Relaxed structures: P6/mmm HfB2(10-11) on Pm-3m KZnF3(100)

6 cells of HfB2(10-11) on 5 of KZnF3(100), with [1-210] along [012]; the film is strained by +2.3% and −4.0% in the plane and +0.4% along its normal. The learned potential PET-MAD placed the film on the substrate, for up to three pairs of terminations. DFT then relaxed up to 6 Å on each side of the interface, with the rest of the substrate held and the rest of the film rigid, and the same atoms of each slab alone.

The interface (72 B, 75 F, 36 Hf, 25 K and 25 Zn atoms), relaxed in r2SCAN+rVV10:
233
Lattice="4.0344 8.0688 0 -8.0688 4.0344 0 0 0 46.08" pbc="T T F"
F -2.022 2.016 7.002
F -6.057 6.05 7.002
F -2.022 6.05 7.002
F 2.012 6.05 7.002
F -2.022 10.085 7.002
K -4.037 4.032 7.17
K -0.003 4.032 7.17
K -4.037 8.067 7.17
K -0.003 8.067 7.17
K 4.032 8.067 7.17
Zn -2.021 2.017 8.995
F -0.003 2.015 9.038
F -6.055 4.034 9.038
F -2.021 4.034 9.038
F 2.014 4.034 9.038
F -4.037 6.049 9.038
F -0.003 6.049 9.038
Zn -6.055 6.051 8.995
Zn -2.021 6.051 8.995
Zn 2.014 6.051 8.995
F -2.021 8.069 9.038
F 2.014 8.069 9.038
F -4.037 10.083 9.038
Zn -2.021 10.086 8.995
F -0.003 10.083 9.038
F -2.018 2.016 11.024
F -6.053 6.05 11.024
F -2.018 6.05 11.024
F 2.016 6.05 11.024
F -2.018 10.085 11.024
K -4.036 4.03 11.06
K -0.002 4.031 11.06
K -4.036 8.065 11.06
K -0.002 8.065 11.06
K 4.033 8.065 11.06
F -4.034 2.017 13.04
Zn -2.017 2.017 13.04
F 0 2.017 13.04
F -6.052 4.034 13.04
F -2.017 4.034 13.04
F 2.017 4.034 13.04
Zn -6.052 6.052 13.04
F -4.034 6.052 13.04
Zn -2.017 6.052 13.04
F 0 6.052 13.04
Zn 2.017 6.052 13.04
F -2.017 8.069 13.04
F 2.017 8.069 13.04
F -4.034 10.086 13.04
Zn -2.017 10.086 13.04
K 0 0 15.057
F -2.017 2.017 15.057
K -4.034 4.034 15.057
K 0 4.034 15.057
F -6.052 6.052 15.057
F -2.017 6.052 15.057
F 2.017 6.052 15.057
K -4.034 8.069 15.057
K 0 8.069 15.057
F -2.017 10.086 15.057
F -4.034 2.017 17.075
Zn -2.017 2.017 17.075
F 0 2.017 17.075
F -6.052 4.034 17.075
F -2.017 4.034 17.075
F 2.017 4.034 17.075
Zn -6.052 6.052 17.075
F -4.034 6.052 17.075
Zn -2.017 6.052 17.075
F 0 6.052 17.075
Zn 2.017 6.052 17.075
F -2.017 8.069 17.075
F 2.017 8.069 17.075
F -4.034 10.086 17.075
Zn -2.017 10.086 17.075
K 0 0 19.092
F -2.017 2.017 19.092
K -4.034 4.034 19.092
K 0 4.034 19.092
F -6.052 6.052 19.092
F -2.017 6.052 19.092
F 2.017 6.052 19.092
K -4.034 8.069 19.092
K 0 8.069 19.092
F -2.017 10.086 19.092
F -4.052 2.044 21.049
F -6.069 4.083 21
F 1.988 8.08 20.999
F -4.023 10.057 20.973
Zn -2.04 2.035 21.136
F -0.005 2.08 21.097
F -0.027 5.998 21.1
Zn 2.021 6.025 21.09
Zn -1.995 6.078 21.148
F -6.019 7.996 21.15
F -1.989 8.047 21.113
Zn -2.02 10.089 21.05
F -2.065 4.097 21.177
Zn -6.078 6.04 21.166
F -4.017 6.08 21.29
K -4.184 3.98 22.893
K 3.802 8.124 22.934
F 2.053 6.062 23.004
K -3.869 8.15 23.017
F -2.151 10.269 22.991
F -1.977 1.948 23.114
K -0.014 4.061 23.107
K 0.328 7.917 23.245
F -6.275 5.649 23.407
F -1.743 6.415 23.53
F -2.355 4.132 24.487
F -5.904 7.894 24.489
F -0.196 9.908 24.628
F -4.025 10.472 24.703
Zn -2.07 10.404 24.96
Zn -2.539 2.422 25.383
Zn -1.863 5.784 25.394
Zn -6.169 6.15 25.36
F -5.284 4.063 25.474
F 0.789 5.999 25.523
F -3.893 6.428 25.507
F 2.191 8.523 25.547
F -0.303 2.949 25.567
Zn -5.326 9.386 25.559
F -2.449 8.623 25.684
B -3.099 2.794 27.47
B -1.778 5.499 27.473
B -6.466 6.156 27.485
B -5.15 8.844 27.536
B -3.757 11.504 27.525
Hf -0.705 3.264 27.595
Hf -5.448 3.939 27.639
Hf 0.59 6.001 27.607
Hf -4.084 6.635 27.593
B -0.402 8.162 27.577
Hf 1.96 8.642 27.608
Hf -2.747 9.306 27.684
B -2.994 4.409 28.046
B -0.297 9.782 28.042
B 0.395 1.019 28.062
B 1.705 3.738 28.082
B 3.067 6.443 28.089
B -1.613 7.105 28.12
B -0.667 1.563 29.486
B 0.67 4.261 29.492
B -4.027 4.927 29.486
B 2.015 6.959 29.506
B -2.687 7.617 29.506
B -1.341 10.315 29.506
Hf -2.935 2.703 29.872
Hf -1.591 5.393 29.868
Hf -6.296 6.061 29.871
Hf -0.25 8.09 29.936
Hf -4.961 8.761 29.883
Hf -3.606 11.449 29.92
B -0.502 3.166 30.194
B -5.209 3.843 30.202
B 0.84 5.857 30.204
B -3.868 6.527 30.196
B 2.187 8.55 30.211
B -2.522 9.219 30.213
B -1.507 3.67 31.664
B -6.212 4.346 31.671
B -0.163 6.355 31.672
B -4.871 7.031 31.666
B 1.19 9.053 31.675
B -3.525 9.719 31.675
Hf -0.426 1.452 32.022
Hf 0.92 4.135 32.018
Hf -3.785 4.811 32.014
Hf 2.26 6.829 32.026
Hf -2.448 7.498 32.024
Hf -1.101 10.197 32.026
B -2.684 2.578 32.382
B -1.339 5.267 32.382
B -6.046 5.94 32.382
B 0.005 7.957 32.382
B -4.701 8.629 32.382
B -3.357 11.319 32.382
B 0.999 2.417 33.819
B -3.707 3.089 33.819
B 2.344 5.106 33.819
B -2.363 5.779 33.819
B 3.689 7.796 33.819
B -1.018 8.468 33.819
Hf -1.253 3.545 34.166
Hf -5.96 4.218 34.166
Hf 0.092 6.235 34.166
Hf -4.615 6.907 34.166
Hf 1.437 8.925 34.166
Hf -3.27 9.597 34.166
B -0.164 1.318 34.518
B 1.181 4.008 34.518
B -3.526 4.68 34.518
B 2.525 6.697 34.518
B -2.181 7.37 34.518
B -0.837 10.059 34.518
B -1.173 1.821 35.973
B 0.171 4.511 35.973
B -4.535 5.183 35.973
B 1.516 7.201 35.973
B -3.19 7.873 35.973
B -1.846 10.563 35.973
Hf -3.446 2.96 36.28
Hf -2.101 5.649 36.28
Hf -6.808 6.322 36.28
Hf -0.756 8.339 36.28
Hf -5.463 9.011 36.28
Hf -4.118 11.701 36.28
B -1.02 3.427 36.655
B -5.726 4.099 36.655
B 0.325 6.116 36.655
B -4.381 6.788 36.655
B 1.67 8.806 36.655
B -3.037 9.478 36.655
B -2.067 3.95 38.197
B -6.774 4.622 38.197
B -0.723 6.64 38.197
B -5.429 7.312 38.197
B 0.622 9.329 38.197
B -4.084 10.002 38.197
Hf -0.965 1.72 38.419
Hf 0.379 4.41 38.419
Hf -4.327 5.082 38.419
Hf 1.724 7.099 38.419
Hf -2.983 7.772 38.419
Hf -1.638 10.461 38.419
B -3.312 2.89 38.677
B -1.967 5.579 38.677
B -6.673 6.252 38.677
B -0.622 8.269 38.677
B -5.329 8.941 38.677
B -3.984 11.631 38.677

The strained slab of P6/mmm HfB2(10-11) alone (72 B and 36 Hf atoms), relaxed in r2SCAN+rVV10:
108
Lattice="4.0344 8.0688 0 -8.0688 4.0344 0 0 0 25.6" pbc="T T F"
B -2.947 2.717 7.182
B -1.602 5.406 7.182
B -6.309 6.079 7.182
B -0.258 8.096 7.182
B -4.964 8.769 7.182
B -3.62 11.458 7.182
Hf -0.611 3.229 7.441
Hf -5.317 3.902 7.441
Hf 0.734 5.919 7.441
Hf -3.973 6.591 7.441
Hf 2.079 8.609 7.441
Hf -2.628 9.281 7.441
B -2.851 4.35 7.688
B -7.558 5.021 7.688
B -1.506 7.039 7.688
B -6.213 7.712 7.688
B -0.161 9.729 7.688
B -4.868 10.401 7.688
B -0.543 1.515 9.203
B 0.802 4.204 9.203
B -3.905 4.877 9.203
B 2.147 6.894 9.203
B -2.56 7.566 9.203
B -1.215 10.256 9.203
Hf -2.817 2.652 9.6
Hf -1.473 5.341 9.6
Hf -6.179 6.014 9.6
Hf -0.128 8.031 9.6
Hf -4.835 8.703 9.6
Hf -3.49 11.393 9.6
B -0.382 3.115 9.911
B -5.089 3.787 9.91
B 0.963 5.805 9.91
B -3.744 6.477 9.91
B 2.308 8.494 9.91
B -2.399 9.167 9.91
B -1.388 3.618 11.38
B -6.095 4.29 11.38
B -0.043 6.308 11.38
B -4.75 6.98 11.38
B 1.302 8.997 11.38
B -3.405 9.67 11.38
Hf -0.308 1.397 11.718
Hf 1.036 4.087 11.718
Hf -3.67 4.759 11.718
Hf 2.381 6.777 11.718
Hf -2.326 7.449 11.718
Hf -0.981 10.139 11.718
B -2.569 2.527 12.084
B -1.224 5.217 12.084
B -5.931 5.889 12.084
B 0.121 7.906 12.084
B -4.586 8.579 12.084
B -3.241 11.268 12.084
B 1.115 2.366 13.522
B -3.592 3.038 13.522
B 2.46 5.056 13.522
B -2.247 5.728 13.522
B 3.805 7.745 13.522
B -0.902 8.418 13.522
Hf -1.137 3.495 13.868
Hf -5.844 4.167 13.868
Hf 0.207 6.184 13.868
Hf -4.499 6.857 13.868
Hf 1.552 8.874 13.868
Hf -3.155 9.546 13.868
B -0.049 1.267 14.22
B 1.296 3.957 14.22
B -3.411 4.629 14.22
B 2.641 6.647 14.22
B -2.066 7.319 14.22
B -0.721 10.009 14.22
B -1.058 1.771 15.675
B 0.287 4.461 15.675
B -4.42 5.133 15.675
B 1.632 7.15 15.675
B -3.075 7.822 15.675
B -1.73 10.512 15.675
Hf -3.33 2.909 15.982
Hf -1.985 5.599 15.982
Hf -6.692 6.271 15.982
Hf -0.641 8.288 15.982
Hf -5.347 8.961 15.982
Hf -4.003 11.65 15.982
B -0.904 3.376 16.357
B -5.611 4.048 16.357
B 0.441 6.066 16.357
B -4.266 6.738 16.357
B 1.786 8.755 16.357
B -2.921 9.428 16.357
B -1.952 3.899 17.899
B -6.658 4.572 17.899
B -0.607 6.589 17.899
B -5.314 7.261 17.899
B 0.738 9.279 17.899
B -3.969 9.951 17.899
Hf -0.85 1.67 18.121
Hf 0.495 4.359 18.121
Hf -4.212 5.032 18.121
Hf 1.84 7.049 18.121
Hf -2.867 7.721 18.121
Hf -1.522 10.411 18.121
B -3.196 2.839 18.379
B -1.851 5.529 18.379
B -6.558 6.201 18.379
B -0.506 8.218 18.379
B -5.213 8.891 18.379
B -3.868 11.58 18.379

The interface (72 B, 75 F, 36 Hf, 25 K and 25 Zn atoms), relaxed in r2SCAN+rVV10:
233
Lattice="4.0344 8.0688 0 -8.0688 4.0344 0 0 0 46.08" pbc="T T F"
F -4.041 2.02 6.916
F -0.006 2.02 6.916
F -6.061 4.033 6.913
F -2.027 4.033 6.913
F 2.008 4.033 6.913
F -4.041 6.055 6.916
F -0.006 6.055 6.916
F -2.027 8.067 6.913
F 2.008 8.067 6.913
F -4.041 10.089 6.916
Zn -2.025 2.018 6.981
Zn -6.059 6.052 6.981
Zn -2.025 6.052 6.981
Zn 2.01 6.052 6.981
Zn -2.025 10.087 6.981
K -4.039 4.034 8.9
K -0.005 4.034 8.9
K -4.039 8.068 8.9
K -0.005 8.068 8.9
K 4.029 8.068 8.9
F -2.021 2.017 8.968
F -6.055 6.051 8.968
F -2.021 6.051 8.968
F 2.013 6.051 8.968
F -2.021 10.085 8.968
Zn -2.021 2.019 10.983
F -0.004 2.017 10.978
F -6.056 4.036 10.98
F -2.022 4.036 10.98
F 2.013 4.036 10.98
Zn -6.055 6.053 10.983
F -4.038 6.051 10.978
Zn -2.021 6.053 10.983
F -0.004 6.051 10.978
Zn 2.013 6.053 10.983
F -2.022 8.071 10.98
F 2.013 8.071 10.98
F -4.038 10.085 10.978
Zn -2.021 10.088 10.983
F -0.004 10.085 10.978
K 0 0 12.993
F -2.017 2.017 12.993
K -4.034 4.034 12.993
K 0 4.034 12.993
F -6.052 6.052 12.993
F -2.017 6.052 12.993
F 2.017 6.052 12.993
K -4.034 8.069 12.993
K 0 8.069 12.993
F -2.017 10.086 12.993
F -4.034 2.017 15.01
Zn -2.017 2.017 15.01
F 0 2.017 15.01
F -6.052 4.034 15.01
F -2.017 4.034 15.01
F 2.017 4.034 15.01
Zn -6.052 6.052 15.01
F -4.034 6.052 15.01
Zn -2.017 6.052 15.01
F 0 6.052 15.01
Zn 2.017 6.052 15.01
F -2.017 8.069 15.01
F 2.017 8.069 15.01
F -4.034 10.086 15.01
Zn -2.017 10.086 15.01
K 0 0 17.028
F -2.017 2.017 17.028
K -4.034 4.034 17.028
K 0 4.034 17.028
F -6.052 6.052 17.028
F -2.017 6.052 17.028
F 2.017 6.052 17.028
K -4.034 8.069 17.028
K 0 8.069 17.028
F -2.017 10.086 17.028
F -4.034 2.017 19.045
Zn -2.017 2.017 19.045
F 0 2.017 19.045
F -6.052 4.034 19.045
F -2.017 4.034 19.045
F 2.017 4.034 19.045
Zn -6.052 6.052 19.045
F -4.034 6.052 19.045
Zn -2.017 6.052 19.045
F 0 6.052 19.045
Zn 2.017 6.052 19.045
F -2.017 8.069 19.045
F 2.017 8.069 19.045
F -4.034 10.086 19.045
Zn -2.017 10.086 19.045
K 0.007 0.013 21.064
F -1.962 2.071 21.072
K -4.039 4.035 21.064
K 0.026 4.053 21.055
F -6.039 6.049 21.074
F -2.074 6.026 21.064
F 1.966 6.082 21.064
K -4.018 8.075 21.058
K 0.012 8.081 21.08
F -1.92 10.081 21.084
F -4.022 10.102 22.835
F -0.016 6.054 23.013
F -6.008 7.999 23.04
F -3.977 2.071 23.141
Zn -1.995 2.099 23.085
F -6.057 4.138 23.088
Zn -1.98 6.022 23.082
Zn -6.008 6.072 23.114
Zn 2.031 6.053 23.065
F -1.983 7.996 23.146
F 2.014 8.198 23.136
Zn -2.013 10.104 23.092
F -1.98 4.058 23.175
F 0.008 2.033 23.298
F -3.973 6.041 23.284
F 2.123 6.036 24.939
F -2.17 10.168 24.971
K 3.907 7.959 25.081
K 0.011 8.051 25.07
K -3.931 8.164 25.128
K 0.253 3.937 25.23
K -4.312 4.055 25.244
F -5.724 6.309 25.755
F -2.172 2.828 25.915
F -1.163 5.894 25.851
B -0.112 1.927 27.983
B -4.86 2.624 27.984
Hf -2.485 3.105 28.018
B 1.237 4.654 27.984
B -3.495 5.312 27.991
Hf -1.187 5.874 27.983
Hf -5.855 6.487 27.992
B 2.53 7.359 27.971
B -2.172 8.056 27.971
Hf -7.203 3.802 28.31
Hf 0.178 8.534 28.328
Hf -4.525 9.218 28.295
B -1.382 0.896 28.517
B -0.014 3.586 28.473
B -4.735 4.252 28.494
B 1.296 6.295 28.487
B -3.4 6.965 28.472
B -2.07 9.657 28.517
B -1.086 4.123 29.936
B -2.425 1.444 29.996
B -5.777 4.798 29.989
B 0.244 6.8 29.985
B -4.447 7.468 29.978
B -3.098 10.169 30.03
Hf 0.014 1.899 30.375
Hf -4.699 2.571 30.393
Hf 1.35 4.574 30.374
Hf -3.348 5.253 30.365
Hf 2.686 7.277 30.394
Hf -2.017 7.941 30.385
B -2.255 3.036 30.681
B -6.968 3.707 30.717
B -0.923 5.711 30.677
B -5.621 6.389 30.688
B 0.424 8.408 30.717
B -4.286 9.075 30.711
B -3.262 3.535 32.159
B -7.977 4.21 32.168
B -1.923 6.215 32.158
B -6.628 6.893 32.16
B -0.579 8.91 32.169
B -5.291 9.581 32.167
Hf -2.188 1.315 32.508
Hf -0.838 3.999 32.499
Hf -5.547 4.676 32.51
Hf 0.497 6.687 32.505
Hf -4.205 7.359 32.507
Hf -2.866 10.053 32.515
B 0.26 1.768 32.869
B -4.447 2.44 32.869
B 1.604 4.457 32.869
B -3.102 5.13 32.869
B 2.949 7.147 32.869
B -1.758 7.819 32.869
B -0.763 2.279 34.307
B -5.47 2.951 34.307
B 0.581 4.969 34.307
B -4.125 5.641 34.307
B 1.926 7.658 34.307
B -2.781 8.331 34.307
Hf -3.016 3.408 34.653
Hf -7.723 4.08 34.653
Hf -1.671 6.097 34.653
Hf -6.378 6.77 34.653
Hf -0.326 8.787 34.653
Hf -5.033 9.459 34.653
B -1.927 1.18 35.005
B -0.582 3.87 35.005
B -5.289 4.542 35.005
B 0.762 6.56 35.005
B -3.944 7.232 35.005
B -2.6 9.921 35.005
B -2.936 1.684 36.461
B -1.591 4.374 36.461
B -6.298 5.046 36.461
B -0.247 7.063 36.461
B -4.953 7.736 36.461
B -3.609 10.425 36.461
Hf -0.502 2.15 36.768
Hf -5.209 2.822 36.768
Hf 0.843 4.839 36.768
Hf -3.864 5.512 36.768
Hf 2.188 7.529 36.768
Hf -2.519 8.201 36.768
B -2.782 3.289 37.143
B -7.489 3.961 37.143
B -1.438 5.979 37.143
B -6.144 6.651 37.143
B -0.093 8.668 37.143
B -4.8 9.341 37.143
B -0.468 0.45 38.684
B 0.877 3.14 38.684
B -3.83 3.812 38.684
B 2.221 5.83 38.684
B -2.485 6.502 38.684
B -1.141 9.192 38.684
Hf -2.728 1.582 38.907
Hf -1.384 4.272 38.907
Hf -6.09 4.944 38.907
Hf -0.039 6.962 38.907
Hf -4.746 7.634 38.907
Hf -3.401 10.324 38.907
B -0.368 2.08 39.164
B -5.074 2.752 39.164
B 0.977 4.769 39.164
B -3.73 5.442 39.164
B 2.322 7.459 39.164
B -2.385 8.131 39.164
